Relaxed point defects in Bi2Sn2Te5 (P-3m1)

Each is one defect in a periodic cell, named by the atoms that it adds and removes. Nearby atoms may have rearranged, and its site needn't be the most stable one. Unless it was free, the lattice is the bulk crystal's, which may come from another functional.

One Te vacancy (Bi14Sn14Te34, charge +2), loosely relaxed in r2SCAN+rVV10:
62
Lattice="-8.8599 7.6729 0 -11.0749 -3.8365 0 -2.215 3.8365 17.7622" pbc="T T T"
Te -11.078 -3.828 0.026
Te -13.265 0.012 0.018
Te -8.845 -0.012 0.02
Te -4.447 0.004 0.029
Te -15.517 3.827 0.033
Te -11.083 3.848 0.02
Te -6.66 3.844 0.048
Sn -8.905 2.5 1.747
Sn -17.785 2.619 1.749
Sn -4.356 2.577 1.761
Sn -11.146 6.419 1.844
Sn -11.092 -1.271 1.878
Sn -6.637 -1.317 1.864
Sn -13.263 2.594 1.855
Te -11.092 1.293 3.711
Te -6.641 1.316 3.74
Te -2.236 1.291 3.697
Te -17.727 5.126 3.712
Te -13.301 5.121 3.73
Te -15.517 1.278 3.761
Te -8.866 5.109 3.762
Bi -13.503 0.135 5.625
Bi -8.697 0.119 5.573
Bi -8.878 7.479 5.598
Bi -4.373 -0.004 5.78
Bi -11.134 3.792 5.786
Bi -15.551 3.917 5.784
Bi -6.668 3.848 5.859
Te -8.909 2.541 7.472
Te -13.371 2.559 7.474
Te -4.443 2.58 7.482
Te -11.07 6.371 7.46
Te -6.701 6.437 7.477
Te -15.527 6.465 7.45
Te -11.035 1.227 10.317
Te -15.47 1.262 10.324
Te -6.616 1.272 10.314
Te -17.702 5.132 10.305
Te -13.247 5.102 10.307
Te -8.826 5.104 10.318
Te -11.009 8.956 10.306
Bi -13.266 -0.016 12.019
Bi -15.481 3.822 12.001
Bi -11.053 3.835 12.004
Bi -6.626 3.827 12.003
Bi -17.694 7.657 12.022
Bi -13.276 7.666 11.985
Bi -8.838 7.669 12.003
Te -4.43 2.542 14.096
Te -13.286 2.56 14.101
Te -8.85 2.573 14.101
Te -19.915 6.381 14.099
Te -15.487 6.372 14.104
Te -11.059 6.398 14.081
Te -6.632 6.394 14.079
Sn -4.448 5.126 15.847
Sn -11.05 1.259 15.866
Sn -17.706 5.101 15.886
Sn -13.247 5.118 15.868
Sn -8.86 5.115 15.875
Sn -15.495 8.948 15.856
Sn -11.063 8.962 15.886

One Te vacancy (Bi14Sn14Te34, charge -2), relaxed in r2SCAN+rVV10:
62
Lattice="-8.8599 7.6729 0 -11.0749 -3.8365 0 -2.215 3.8365 17.7622" pbc="T T T"
Te -11.083 3.953 0.014
Sn -6.69 -1.278 1.908
Sn -11.048 -1.219 1.888
Sn -13.369 2.595 1.886
Sn -8.962 2.596 1.913
Sn -11.029 6.426 1.911
Sn -17.691 2.517 1.959
Sn -4.487 2.623 1.963
Te -11.116 1.356 3.584
Te -8.887 5.072 3.598
Te -15.544 1.32 3.683
Te -6.662 1.313 3.669
Te -17.745 5.117 3.654
Te -13.32 5.16 3.66
Te -2.114 1.571 3.985
Bi -9.174 -0.047 5.709
Bi -4.573 0.122 5.808
Bi -15.497 3.828 5.841
Bi -11.236 3.815 5.834
Bi -6.664 3.79 5.836
Bi -8.91 7.598 5.917
Bi -12.125 -1.077 6.591
Te -13.36 2.517 7.431
Te -8.989 2.516 7.423
Te -15.73 6.477 7.382
Te -4.531 2.58 7.455
Te -11.191 6.399 7.48
Te -6.611 6.376 7.54
Te -11.057 1.26 10.237
Te -17.721 5.136 10.238
Te -13.289 5.164 10.239
Te -11.007 8.993 10.219
Te -15.463 1.277 10.272
Te -6.632 1.292 10.29
Te -8.821 5.113 10.258
Bi -11.092 3.849 11.925
Bi -13.265 -0.021 11.966
Bi -15.505 3.842 11.956
Bi -6.633 3.834 11.986
Bi -17.693 7.673 11.965
Bi -13.275 7.679 11.99
Bi -8.834 7.677 11.966
Te -13.295 2.594 13.977
Te -8.88 2.571 13.979
Te -4.407 2.579 14.008
Te -19.922 6.402 13.999
Te -15.478 6.449 13.968
Te -11.054 6.419 13.989
Te -6.632 6.426 13.981
Sn -13.29 5.092 15.846
Sn -11.078 1.303 15.887
Sn -17.71 5.103 15.91
Sn -8.816 5.127 15.898
Sn -4.419 5.116 15.933
Sn -15.539 8.994 15.894
Sn -11.052 8.985 15.887
Te -13.306 0.042 17.715
Te -15.484 3.887 17.704
Te -11.079 3.858 17.677
Te -6.652 3.874 17.703
Te -17.729 7.705 17.683
Te -8.789 7.662 17.711

One Te vacancy (Bi14Sn14Te34, charge -1, atomic moments summing to 0.6 μB), loosely relaxed in r2SCAN+rVV10:
62
Lattice="-8.8599 7.6729 0 -11.0749 -3.8365 0 -2.215 3.8365 17.7622" pbc="T T T"
Te -11.059 3.848 0.014
Sn -11.061 -1.278 1.838
Sn -11.062 6.347 1.848
Sn -6.667 -1.258 1.903
Sn -13.339 2.567 1.868
Sn -8.879 2.623 1.928
Sn -4.533 2.577 1.867
Sn -17.677 2.545 1.959
Te -15.502 1.282 3.678
Te -11.11 1.269 3.663
Te -6.667 1.292 3.695
Te -2.241 1.309 3.66
Te -17.73 5.131 3.697
Te -13.3 5.118 3.676
Te -8.854 5.132 3.707
Bi -9.061 -0.01 5.824
Bi -4.513 0.022 5.751
Bi -15.511 3.777 5.779
Bi -11.112 3.824 5.782
Bi -6.608 3.866 5.769
Bi -9.035 7.915 5.771
Bi -12.782 -0.409 5.913
Te -13.278 2.441 7.393
Te -8.874 2.563 7.427
Te -4.338 2.574 7.382
Te -15.621 6.413 7.4
Te -11.137 6.428 7.41
Te -6.722 6.459 7.41
Te -15.471 1.281 10.285
Te -11.04 1.256 10.284
Te -6.606 1.285 10.291
Te -17.716 5.134 10.293
Te -13.269 5.114 10.275
Te -8.83 5.128 10.293
Te -11.008 8.963 10.295
Bi -13.278 -0.007 12.016
Bi -15.503 3.827 12.006
Bi -6.633 3.844 11.998
Bi -11.075 3.851 11.984
Bi -17.702 7.682 12.014
Bi -13.274 7.675 12.01
Bi -8.841 7.679 12.042
Te -4.428 2.561 14.048
Te -13.28 2.563 14.055
Te -8.847 2.565 14.061
Te -19.932 6.406 14.06
Te -15.494 6.408 14.059
Te -11.071 6.409 14.066
Te -6.635 6.397 14.061
Sn -11.064 1.303 15.92
Sn -17.713 5.112 15.915
Sn -13.294 5.089 15.887
Sn -8.841 5.112 15.913
Sn -4.409 5.114 15.94
Sn -15.517 8.957 15.905
Sn -11.084 8.983 15.893
Te -13.297 0.008 17.744
Te -6.639 3.844 17.747
Te -15.509 3.851 17.743
Te -17.717 7.68 17.749
Te -11.071 3.852 17.752
Te -8.874 7.679 17.76

One Bi vacancy (Bi13Sn14Te35, charge -3), relaxed in r2SCAN+rVV10:
62
Lattice="-8.8599 7.6729 0 -11.0749 -3.8365 0 -2.215 3.8365 17.7622" pbc="T T T"
Sn -11.087 -1.275 1.913
Sn -17.729 2.568 1.915
Sn -13.3 2.557 1.887
Sn -11.079 6.392 1.928
Sn -6.757 -1.284 1.971
Sn -4.385 2.483 1.957
Sn -8.825 2.638 1.964
Te -15.521 1.282 3.674
Te -11.083 1.292 3.67
Te -6.661 1.277 3.672
Te -2.218 1.275 3.679
Te -17.778 5.118 3.681
Te -13.304 5.122 3.672
Te -8.855 5.142 3.677
Bi -13.196 -0.053 5.818
Bi -8.953 -0.03 5.824
Bi -15.623 3.77 5.803
Bi -6.652 3.934 5.827
Bi -11.093 3.972 5.812
Bi -13.228 7.628 5.819
Te -11.089 -1.332 7.399
Te -13.332 2.586 7.419
Te -15.557 6.389 7.441
Te -6.758 6.428 7.367
Te -11.035 6.456 7.381
Te -4.418 2.543 7.453
Te -8.887 2.597 7.451
Te -15.464 1.275 10.281
Te -11.044 1.293 10.278
Te -6.606 1.278 10.29
Te -17.688 5.103 10.282
Te -13.256 5.105 10.297
Te -8.827 5.114 10.294
Te -11.023 8.941 10.287
Bi -13.287 0.004 11.991
Bi -15.472 3.839 12.007
Bi -11.046 3.82 12.01
Bi -6.619 3.84 12.012
Bi -17.711 7.67 11.992
Bi -13.264 7.658 12.009
Bi -8.838 7.671 12.016
Te -13.276 2.555 14.022
Te -8.847 2.552 14.023
Te -4.427 2.566 14.019
Te -19.92 6.386 14.022
Te -15.497 6.394 14.019
Te -11.063 6.399 14.028
Te -6.634 6.397 14.032
Sn -11.065 1.29 15.922
Sn -17.719 5.12 15.916
Sn -13.284 5.104 15.917
Sn -8.836 5.104 15.93
Sn -4.421 5.101 15.913
Sn -15.478 8.95 15.929
Sn -11.041 8.936 15.919
Te -15.504 3.842 17.725
Te -11.076 3.825 17.716
Te -6.629 3.838 17.722
Te -2.218 3.835 17.731
Te -17.715 7.674 17.728
Te -13.296 7.678 17.725
Te -8.868 7.689 17.709

One Sn vacancy (Bi14Sn13Te35, charge -2), relaxed in r2SCAN+rVV10:
62
Lattice="-8.8599 7.6729 0 -11.0749 -3.8365 0 -2.215 3.8365 17.7622" pbc="T T T"
Te -11.077 -3.798 0.006
Te -13.265 -0.016 0.011
Te -8.902 -0.018 0.008
Te -15.506 3.838 -0.002
Te -6.65 3.833 0.019
Sn -6.713 -1.291 1.861
Sn -13.266 2.517 1.867
Sn -8.896 2.526 1.864
Sn -17.76 2.61 1.872
Sn -4.401 2.574 1.867
Sn -11.074 6.452 1.877
Te -11.09 1.248 3.674
Te -15.513 1.287 3.681
Te -6.653 1.297 3.671
Te -2.191 1.309 3.67
Te -17.75 5.134 3.673
Te -13.303 5.129 3.661
Te -8.87 5.121 3.676
Bi -13.296 0.026 5.729
Bi -8.862 0.002 5.707
Bi -4.355 0.042 5.665
Bi -11.124 3.755 5.656
Bi -6.664 3.847 5.738
Bi -15.597 3.905 5.68
Bi -8.906 7.688 5.72
Te -11.092 -1.266 7.434
Te -13.327 2.565 7.426
Te -8.907 2.566 7.421
Te -4.466 2.57 7.432
Te -15.543 6.416 7.409
Te -11.112 6.403 7.422
Te -6.689 6.413 7.434
Te -15.465 1.274 10.314
Te -11.036 1.267 10.313
Te -6.608 1.278 10.312
Te -17.691 5.105 10.32
Te -13.262 5.109 10.305
Te -8.83 5.108 10.323
Te -11.035 8.942 10.317
Bi -13.246 -0.021 12.046
Bi -15.5 3.819 12.027
Bi -11.071 3.849 12.038
Bi -6.617 3.84 12.039
Bi -17.712 7.666 12.026
Bi -13.275 7.66 12.026
Bi -8.844 7.66 12.055
Te -13.292 2.555 14.066
Te -8.849 2.554 14.059
Te -4.421 2.555 14.059
Te -19.93 6.407 14.052
Te -15.492 6.389 14.068
Te -11.071 6.384 14.053
Te -6.627 6.388 14.061
Sn -11.079 1.285 15.925
Sn -13.271 5.11 15.932
Sn -4.425 5.118 15.939
Sn -15.493 8.95 15.9
Sn -17.627 5.048 15.978
Sn -8.946 5.077 15.985
Sn -11.037 9.044 15.99
Te -6.652 3.835 17.756
Te -13.293 7.683 17.759

One interstitial Te atom (Bi14Sn14Te36, charge -2), loosely relaxed in r2SCAN+rVV10:
64
Lattice="-8.8599 7.6729 0 -11.0749 -3.8365 0 -2.215 3.8365 17.7622" pbc="T T T"
Sn -8.986 2.665 1.637
Sn -6.649 -1.189 1.775
Sn -13.189 2.432 1.75
Sn -17.675 2.619 1.818
Sn -4.473 2.641 1.839
Sn -11.101 6.403 1.796
Sn -11.213 -1.356 1.918
Te -6.886 1.568 3.223
Te -13.103 4.821 3.347
Te -8.852 5.151 3.542
Te -11.001 1.214 3.599
Te -2.347 1.244 3.642
Te -15.484 1.372 3.588
Te -17.692 5.16 3.597
Te -5.371 -0.404 5.277
Bi -13.249 0.043 5.633
Bi -10.978 3.826 5.588
Bi -6.563 3.886 5.621
Bi -8.848 7.755 5.594
Bi -8.473 -0.041 5.846
Bi -15.363 4.221 5.799
Te -6.625 6.426 7.218
Te -11.137 -1.25 7.321
Te -13.233 2.656 7.323
Te -8.763 2.557 7.354
Te -10.751 6.232 7.419
Te -4.376 2.936 7.488
Bi -13.434 7.562 7.98
Te -16.165 6.051 8.136
Te -11.073 1.238 10.251
Te -15.536 1.331 10.311
Te -13.331 5.015 10.345
Te -8.812 5.055 10.336
Te -11.085 8.864 10.329
Te -6.688 1.272 10.351
Te -17.925 4.928 10.49
Bi -13.34 -0.005 11.961
Bi -11.072 3.78 12.004
Bi -17.823 7.6 12.036
Bi -15.581 3.758 12.116
Bi -6.669 3.841 12.054
Bi -8.98 7.54 12.143
Bi -13.347 7.624 12.076
Te -13.298 2.492 13.993
Te -8.924 2.544 13.981
Te -4.438 2.524 13.985
Te -19.995 6.361 14.026
Te -15.555 6.391 14.036
Te -11.201 6.29 14.086
Te -6.705 6.331 14.083
Sn -11.132 8.941 15.849
Sn -15.552 8.983 15.834
Sn -11.08 1.243 15.911
Sn -17.752 5.117 15.89
Sn -13.368 5.061 15.856
Sn -8.926 5.076 15.922
Sn -4.417 5.075 15.888
Te -13.435 7.712 17.526
Te -15.521 3.717 17.601
Te -8.893 7.711 17.636
Te -11.123 3.782 17.708
Te -6.667 3.849 17.671
Te -17.721 7.682 17.678
Te -11.07 11.482 17.663

One interstitial Te atom (Bi14Sn14Te36, charge -1, atomic moments summing to 0.7 μB), loosely relaxed in r2SCAN+rVV10:
64
Lattice="-8.8599 7.6729 0 -11.0749 -3.8365 0 -2.215 3.8365 17.7622" pbc="T T T"
Sn -13.224 2.505 1.743
Sn -8.923 2.619 1.663
Sn -6.625 -1.239 1.753
Sn -17.701 2.605 1.804
Sn -4.481 2.617 1.817
Sn -11.102 6.386 1.778
Sn -11.22 -1.345 1.91
Te -6.826 1.476 3.267
Te -13.162 4.908 3.359
Te -8.866 5.132 3.546
Te -11.006 1.244 3.626
Te -2.365 1.24 3.643
Te -15.505 1.375 3.588
Te -17.697 5.16 3.59
Te -14.38 7.141 5.503
Bi -13.283 0.04 5.591
Bi -11.036 3.845 5.606
Bi -6.617 3.828 5.591
Bi -8.857 7.737 5.557
Bi -8.712 -0.043 5.833
Bi -15.45 4.061 5.813
Te -6.687 6.364 7.231
Te -11.208 -1.264 7.323
Te -13.258 2.63 7.338
Te -8.841 2.56 7.361
Te -4.399 2.956 7.487
Te -10.709 6.254 7.462
Te -16.199 6.054 8.081
Bi -13.283 7.659 8.069
Te -11.065 1.24 10.238
Te -15.519 1.334 10.304
Te -6.674 1.286 10.333
Te -13.289 5.048 10.328
Te -8.793 5.054 10.332
Te -11.06 8.904 10.347
Te -17.851 4.955 10.397
Bi -13.32 0.023 11.98
Bi -11.048 3.776 11.989
Bi -17.792 7.611 12.015
Bi -15.535 3.775 12.088
Bi -6.641 3.837 12.055
Bi -13.338 7.643 12.089
Bi -8.942 7.551 12.117
Te -13.284 2.523 14.003
Te -8.903 2.541 13.987
Te -4.419 2.534 14.009
Te -19.972 6.368 14.01
Te -15.543 6.397 14.03
Te -11.15 6.321 14.053
Te -6.68 6.353 14.054
Sn -15.525 8.968 15.833
Sn -11.077 1.245 15.89
Sn -17.743 5.108 15.867
Sn -13.33 5.076 15.877
Sn -8.907 5.078 15.904
Sn -4.412 5.092 15.883
Sn -11.106 8.949 15.85
Te -15.512 3.759 17.61
Te -13.388 7.702 17.556
Te -8.881 7.709 17.645
Te -13.284 -0.007 17.664
Te -11.114 3.796 17.688
Te -6.654 3.853 17.665
Te -17.717 7.664 17.668

One interstitial Bi atom (Bi15Sn14Te35, charge +3), loosely relaxed in r2SCAN+rVV10:
64
Lattice="-8.8599 7.6729 0 -11.0749 -3.8365 0 -2.215 3.8365 17.7622" pbc="T T T"
Te -13.301 -0.012 0.009
Te -19.91 3.835 -0.001
Te -11.083 3.843 0.004
Te -6.67 3.837 -0.001
Sn -11.093 -1.276 1.821
Sn -6.601 -1.296 1.789
Sn -8.921 2.533 1.791
Sn -17.729 2.553 1.836
Sn -4.458 2.605 1.797
Sn -11.077 6.421 1.816
Sn -13.278 2.566 1.879
Te -6.658 1.271 3.638
Te -2.264 1.315 3.625
Te -17.69 5.142 3.612
Te -8.881 5.093 3.61
Te -15.536 1.292 3.658
Te -11.085 1.251 3.662
Te -13.271 5.14 3.657
Bi -8.871 7.692 5.339
Bi -6.677 3.758 5.642
Bi -8.799 0.013 5.688
Bi -13.425 0.057 5.669
Bi -4.515 0.088 5.673
Bi -11.056 3.716 5.679
Bi -15.429 3.946 5.663
Te -6.63 6.389 7.25
Te -11.126 -1.212 7.289
Te -11.142 6.372 7.268
Te -8.873 2.546 7.421
Te -13.328 2.58 7.41
Te -4.496 2.582 7.429
Te -15.524 6.426 7.439
Bi -8.856 7.668 8.887
Te -15.441 1.258 10.33
Te -11.061 1.287 10.344
Te -13.264 5.083 10.314
Te -6.608 1.256 10.357
Te -8.81 5.037 10.469
Te -17.647 5.139 10.491
Te -11.092 8.959 10.504
Bi -13.26 0.077 12.118
Bi -8.877 0.121 12.085
Bi -15.414 3.749 12.087
Bi -11.137 3.823 12.072
Bi -6.508 3.781 12.091
Bi -13.362 7.563 12.095
Bi -8.85 7.66 12.425
Te -4.397 2.541 14.101
Te -13.271 2.559 14.125
Te -8.847 2.586 14.097
Te -19.914 6.417 14.149
Te -15.522 6.368 14.101
Te -11.098 6.366 14.144
Te -6.594 6.361 14.131
Sn -17.716 5.091 15.946
Sn -8.837 5.115 15.939
Sn -15.515 8.941 15.881
Sn -11.065 8.956 15.925
Sn -11.012 1.308 15.974
Sn -13.333 5.132 15.968
Sn -4.402 5.068 15.962
Te -6.632 3.845 17.748
Te -11.073 3.838 17.76
Te -17.708 7.662 17.755

One interstitial Bi atom (Bi15Sn14Te35, charge +2, atomic moments summing to 0.7 μB), loosely relaxed in r2SCAN+rVV10:
64
Lattice="-8.8599 7.6729 0 -11.0749 -3.8365 0 -2.215 3.8365 17.7622" pbc="T T T"
Te -13.299 -0.009 0.001
Te -11.074 3.839 0.004
Te -8.858 7.667 -0.001
Sn -11.093 -1.277 1.822
Sn -6.608 -1.291 1.796
Sn -17.727 2.555 1.842
Sn -8.908 2.55 1.795
Sn -4.466 2.605 1.805
Sn -11.076 6.424 1.826
Sn -13.283 2.568 1.861
Te -15.549 1.32 3.629
Te -11.078 1.278 3.642
Te -6.645 1.286 3.618
Te -2.254 1.315 3.635
Te -8.879 5.108 3.63
Te -17.71 5.154 3.624
Te -13.276 5.134 3.661
Bi -8.878 7.726 5.414
Bi -6.659 3.773 5.648
Bi -13.41 0.096 5.66
Bi -8.81 0.052 5.679
Bi -4.506 0.088 5.673
Bi -11.056 3.746 5.674
Bi -15.435 3.949 5.663
Te -11.139 -1.162 7.24
Te -11.193 6.356 7.321
Te -6.612 6.375 7.256
Te -13.323 2.589 7.407
Te -8.865 2.567 7.421
Te -4.476 2.584 7.426
Te -15.532 6.44 7.43
Bi -8.853 7.678 8.894
Te -15.463 1.25 10.335
Te -11.068 1.263 10.34
Te -13.255 5.072 10.324
Te -6.613 1.245 10.358
Te -17.582 5.166 10.432
Te -8.795 4.99 10.522
Te -11.12 8.979 10.501
Bi -13.278 0.062 12.113
Bi -8.877 0.09 12.09
Bi -15.422 3.747 12.086
Bi -6.524 3.736 12.101
Bi -11.124 3.778 12.081
Bi -13.359 7.559 12.097
Bi -8.845 7.619 12.339
Te -13.288 2.548 14.148
Te -4.383 2.512 14.133
Te -8.852 2.558 14.119
Te -19.917 6.403 14.13
Te -15.515 6.373 14.1
Te -11.085 6.355 14.13
Te -6.605 6.361 14.121
Sn -17.716 5.089 15.932
Sn -8.84 5.116 15.935
Sn -15.509 8.937 15.901
Sn -11.067 8.952 15.917
Sn -11.022 1.286 15.967
Sn -13.325 5.128 15.963
Sn -4.394 5.068 15.951
Te -11.073 3.837 17.76
Te -6.635 3.843 17.755
Te -17.719 7.669 17.76
Te -8.86 7.679 17.76

One interstitial Sn atom (Bi14Sn15Te35, charge +4), relaxed in r2SCAN+rVV10:
64
Lattice="-8.8599 7.6729 0 -11.0749 -3.8365 0 -2.215 3.8365 17.7622" pbc="T T T"
Te -13.293 -0.014 0.003
Te -11.09 3.826 0.008
Te -6.673 3.821 0.013
Sn -11.087 -1.284 1.827
Sn -6.598 -1.309 1.797
Sn -8.944 2.536 1.778
Sn -17.743 2.558 1.827
Sn -4.461 2.604 1.802
Sn -11.1 6.435 1.82
Sn -13.304 2.541 1.889
Te -11.098 1.272 3.646
Te -6.678 1.281 3.643
Te -2.271 1.324 3.607
Te -17.691 5.132 3.608
Te -8.881 5.055 3.589
Te -15.552 1.303 3.662
Te -13.263 5.126 3.655
Bi -8.887 7.686 5.333
Bi -8.812 0 5.683
Bi -13.458 0.052 5.687
Bi -4.513 0.077 5.663
Bi -11.057 3.73 5.705
Bi -6.722 3.759 5.667
Bi -15.437 3.939 5.661
Te -6.701 6.419 7.241
Te -11.148 -1.297 7.282
Te -11.091 6.406 7.28
Te -8.896 2.523 7.444
Te -13.335 2.58 7.411
Te -4.505 2.566 7.422
Te -15.528 6.433 7.421
Sn -8.858 7.669 8.881
Te -15.429 1.272 10.338
Te -11.042 1.315 10.319
Te -13.265 5.076 10.333
Te -6.602 1.255 10.355
Te -17.701 5.1 10.477
Te -8.782 5.125 10.472
Te -11.017 8.926 10.517
Bi -13.214 0.076 12.094
Bi -8.879 0.107 12.057
Bi -15.417 3.76 12.099
Bi -11.123 3.838 12.076
Bi -6.475 3.785 12.075
Bi -13.354 7.571 12.098
Bi -8.832 7.661 12.425
Te -13.25 2.549 14.118
Te -4.382 2.531 14.101
Te -8.835 2.566 14.115
Te -15.531 6.383 14.106
Te -11.099 6.376 14.148
Te -6.586 6.352 14.15
Te -19.913 6.453 14.17
Sn -17.694 5.077 15.941
Sn -8.844 5.124 15.932
Sn -15.49 8.97 15.873
Sn -11.049 8.951 15.933
Sn -10.988 1.299 15.986
Sn -13.336 5.145 15.96
Sn -4.398 5.071 15.958
Te -13.263 0.012 17.749
Te -11.074 3.837 17.759
Te -6.64 3.85 17.754
Te -17.701 7.682 17.753

One interstitial Sn atom (Bi14Sn15Te35, charge +2), loosely relaxed in r2SCAN+rVV10:
64
Lattice="-8.8599 7.6729 0 -11.0749 -3.8365 0 -2.215 3.8365 17.7622" pbc="T T T"
Te -13.301 -0.014 0.011
Te -19.918 3.833 0.001
Te -11.08 3.841 0.005
Sn -11.096 -1.277 1.829
Sn -6.61 -1.288 1.801
Sn -8.906 2.535 1.8
Sn -17.729 2.555 1.839
Sn -4.457 2.596 1.805
Sn -11.078 6.413 1.825
Sn -13.285 2.568 1.866
Te -6.661 1.271 3.631
Te -2.266 1.308 3.636
Te -17.689 5.144 3.62
Te -8.881 5.097 3.617
Te -15.532 1.293 3.654
Te -11.085 1.258 3.656
Te -13.277 5.135 3.655
Bi -8.87 7.687 5.383
Bi -6.655 3.771 5.648
Bi -13.392 0.049 5.676
Bi -8.823 0.028 5.694
Bi -4.518 0.058 5.685
Bi -11.077 3.744 5.683
Bi -15.444 3.917 5.676
Te -11.121 -1.214 7.287
Te -11.14 6.381 7.268
Te -6.631 6.384 7.251
Te -13.326 2.574 7.42
Te -8.877 2.563 7.419
Te -4.482 2.573 7.429
Te -15.544 6.416 7.441
Sn -8.857 7.669 8.884
Te -15.454 1.264 10.329
Te -11.054 1.268 10.343
Te -6.606 1.262 10.346
Te -13.249 5.09 10.312
Te -8.814 5.042 10.468
Te -17.654 5.132 10.495
Te -11.088 8.966 10.507
Bi -13.28 0.066 12.111
Bi -8.856 0.095 12.08
Bi -15.414 3.779 12.076
Bi -11.113 3.804 12.064
Bi -6.541 3.789 12.083
Bi -13.346 7.591 12.082
Bi -8.851 7.661 12.38
Te -4.401 2.541 14.104
Te -13.27 2.56 14.131
Te -8.848 2.579 14.106
Te -19.914 6.416 14.141
Te -15.514 6.373 14.105
Te -11.101 6.362 14.136
Te -6.592 6.366 14.122
Sn -17.714 5.099 15.935
Sn -8.835 5.116 15.932
Sn -15.508 8.941 15.895
Sn -11.064 8.953 15.92
Sn -11.026 1.307 15.966
Sn -13.325 5.124 15.957
Sn -4.403 5.077 15.954
Te -6.632 3.849 17.747
Te -11.073 3.839 17.76
Te -17.711 7.666 17.755
Te -8.877 7.677 17.758

One interstitial Sn atom (Bi14Sn15Te35, charge +3, atomic moments summing to 0.6 μB), loosely relaxed in r2SCAN+rVV10:
64
Lattice="-8.8599 7.6729 0 -11.0749 -3.8365 0 -2.215 3.8365 17.7622" pbc="T T T"
Te -13.298 -0.014 0.007
Te -11.085 3.834 0.007
Te -6.668 3.832 0.003
Sn -11.092 -1.28 1.826
Sn -6.605 -1.301 1.797
Sn -8.927 2.536 1.787
Sn -17.736 2.557 1.83
Sn -4.46 2.598 1.802
Sn -11.093 6.424 1.82
Sn -13.295 2.553 1.878
Te -11.092 1.264 3.648
Te -6.673 1.275 3.636
Te -2.27 1.315 3.618
Te -17.692 5.141 3.611
Te -8.883 5.075 3.599
Te -15.542 1.296 3.655
Te -13.274 5.13 3.653
Bi -8.878 7.687 5.358
Bi -8.82 0.014 5.688
Bi -13.432 0.052 5.679
Bi -4.518 0.068 5.67
Bi -11.072 3.736 5.691
Bi -6.691 3.764 5.651
Bi -15.444 3.927 5.665
Te -6.663 6.399 7.248
Te -11.139 -1.249 7.285
Te -11.117 6.395 7.274
Te -8.886 2.544 7.434
Te -13.337 2.577 7.42
Te -4.497 2.569 7.431
Te -15.535 6.425 7.435
Sn -8.858 7.672 8.881
Te -15.437 1.268 10.33
Te -11.047 1.292 10.329
Te -6.599 1.258 10.345
Te -13.256 5.083 10.318
Te -17.675 5.113 10.489
Te -8.796 5.082 10.473
Te -11.053 8.946 10.516
Bi -13.244 0.072 12.108
Bi -8.862 0.1 12.07
Bi -15.413 3.77 12.09
Bi -11.115 3.823 12.072
Bi -6.502 3.785 12.08
Bi -13.349 7.581 12.094
Bi -8.84 7.659 12.401
Te -4.392 2.539 14.105
Te -13.259 2.559 14.124
Te -8.841 2.572 14.111
Te -15.52 6.377 14.107
Te -11.099 6.371 14.147
Te -6.586 6.359 14.141
Te -19.911 6.434 14.159
Sn -17.701 5.087 15.94
Sn -8.841 5.119 15.932
Sn -15.498 8.956 15.883
Sn -11.056 8.953 15.929
Sn -11.006 1.299 15.974
Sn -13.328 5.136 15.96
Sn -4.398 5.076 15.957
Te -6.635 3.85 17.75
Te -11.074 3.836 17.76
Te -22.128 7.676 17.758
Te -17.707 7.673 17.755
